Relaxed structures: Pnma Mg2SiO4(101) on Imma Zn2SnO4(101) [spinel (111)]

1 cell of Mg2SiO4(101) on 2 of Zn2SnO4(101), with [010] along [1-1-1]; the film is strained by +3.1% and −4.1% in the plane and +0.5% along its normal. The learned potential PET-MAD placed the film on the substrate, for up to three pairs of terminations. DFT then relaxed up to 6 Å on each side of the interface, with the rest of the substrate held and the rest of the film rigid, and the same atoms of each slab alone.

The strained slab of Pnma Mg2SiO4(101) alone (40 Mg, 80 O and 20 Si atoms), relaxed in r2SCAN+rVV10:
140
Lattice="-2.939 5.3651 0 -9.2958 -5.3651 0 0 0 34.56" pbc="T T F"
Mg -9.827 -3.656 6.92
O -9.169 0.76 6.853
O -8.136 -2.74 6.972
Mg -7.658 2.165 6.986
O -3.392 -1.847 7.072
O -4.922 0.869 7.365
Si -7.5 -4.088 7.735
O -8.846 -5.041 7.78
Mg -8.025 -0.866 7.75
O -1.721 2.759 7.915
Mg -3.459 1.8 8.072
O -6.083 -1.333 8.357
Si -2.79 -1.41 8.465
O -7.277 0.98 8.494
Si -5.785 0.28 8.569
O -2.503 0.195 8.758
O -4.271 3.329 8.917
O -7.096 -3.842 9.318
Si -10.405 -2.192 9.364
O -8.987 -1.36 9.352
Mg -0.584 -0.142 9.563
Mg -5.334 -2.814 9.656
O -3.652 -1.839 9.829
O -5.218 0.662 10.08
O -10 -3.508 10.258
O -11.287 -1.214 10.32
Mg -8.164 -2.716 10.742
Mg -9.645 -0.005 10.755
Mg -3.473 -0.044 10.785
Mg -4.984 2.655 10.77
O -6.321 -1.917 11.281
O -7.985 1.169 11.272
O -1.679 -0.739 11.395
O -3.331 1.817 11.726
Mg -6.361 0.067 11.878
Mg -1.663 2.799 12.062
O -7.402 -4.042 12.19
Si -5.971 -3.225 12.202
O -9.174 -1.527 12.162
O -4.409 -0.279 12.678
O -5.669 2.027 12.669
Si -1.086 -0.396 12.852
Si -4.241 1.318 13.013
O -0.917 1.201 13.188
O -2.596 4.26 13.197
O -5.452 -2.91 13.7
Si -8.652 -1.217 13.662
O -7.22 -0.4 13.675
Mg -3.666 -1.875 13.833
Mg -8.245 -4.513 13.957
O -1.987 -0.901 14.143
O -3.649 1.665 14.475
O -8.325 -2.525 14.596
O -9.564 -0.236 14.601
Mg -6.475 -1.738 15.09
Mg -7.944 0.944 15.09
Mg -1.826 0.944 15.09
Mg -3.297 3.626 15.091
O -4.625 -0.951 15.584
O -6.324 2.124 15.579
O -9.3 -5.143 15.706
O -1.667 2.789 16.037
Mg -4.702 1.036 16.224
Mg -9.284 -1.602 16.347
O -5.729 -3.076 16.505
Si -4.298 -2.259 16.517
O -7.498 -0.566 16.48
O -2.735 0.687 16.993
O -3.996 2.992 16.984
Si -8.709 -4.795 17.167
Si -2.568 2.284 17.329
O -8.54 -3.198 17.503
O -10.219 -0.139 17.512
O -3.778 -1.944 18.015
Si -6.979 -0.251 17.977
O -5.547 0.566 17.99
Mg -1.993 -0.909 18.148
Mg -6.572 -3.547 18.272
O -0.314 0.065 18.458
O -1.976 2.631 18.79
O -6.651 -1.559 18.911
O -7.89 0.73 18.916
Mg -9.448 -3.455 19.405
Mg -10.919 -0.773 19.406
Mg -4.801 -0.772 19.405
Mg -6.271 1.91 19.405
O -2.952 0.015 19.899
O -4.651 3.09 19.894
O -7.627 -4.177 20.021
O -9.29 -1.61 20.352
Mg -3.029 2.001 20.539
Mg -7.61 -0.636 20.662
O -4.056 -2.111 20.82
Si -2.625 -1.293 20.832
O -5.824 0.399 20.795
O -1.062 1.652 21.308
O -2.323 3.958 21.299
Si -7.035 -3.83 21.482
Si -10.19 -2.115 21.644
O -6.867 -2.233 21.818
O -8.546 0.826 21.827
O -2.105 -0.979 22.331
Si -5.305 0.715 22.293
O -3.874 1.532 22.306
Mg -0.32 0.056 22.463
Mg -4.89 -2.579 22.61
O -7.939 -4.328 22.765
O -9.579 -1.762 23.085
O -4.964 -0.598 23.207
O -6.222 1.691 23.235
Mg -7.767 -2.459 23.69
Mg -9.227 0.178 23.706
Mg -3.137 0.207 23.745
Mg -4.571 2.857 23.757
O -1.286 1.017 24.185
O -2.946 4.096 24.162
O -6.002 -3.246 24.388
O -7.609 -0.633 24.695
Mg -10.7 -2.419 24.89
Mg -5.888 0.301 24.997
O -2.32 -1.118 25.103
Si -0.912 -0.278 25.1
O -4.137 1.354 25.195
O -8.692 -2.757 25.542
O -9.963 -0.511 25.577
Si -5.414 -2.837 25.852
O -5.164 -1.276 26.045
Si -8.517 -1.19 25.969
O -6.875 1.822 26.181
Mg -7.893 -4.302 26.375
O -0.281 0.068 26.557
O -2.276 2.538 26.665
Mg -3.241 -1.561 26.758
Si -3.612 1.56 26.77
O -6.27 -3.527 27.088
O -8.021 -0.924 27.451
O -3.33 0.206 27.549
O -4.645 2.645 27.576
Mg -3.201 3.895 27.635
Mg -7.625 0.859 27.686
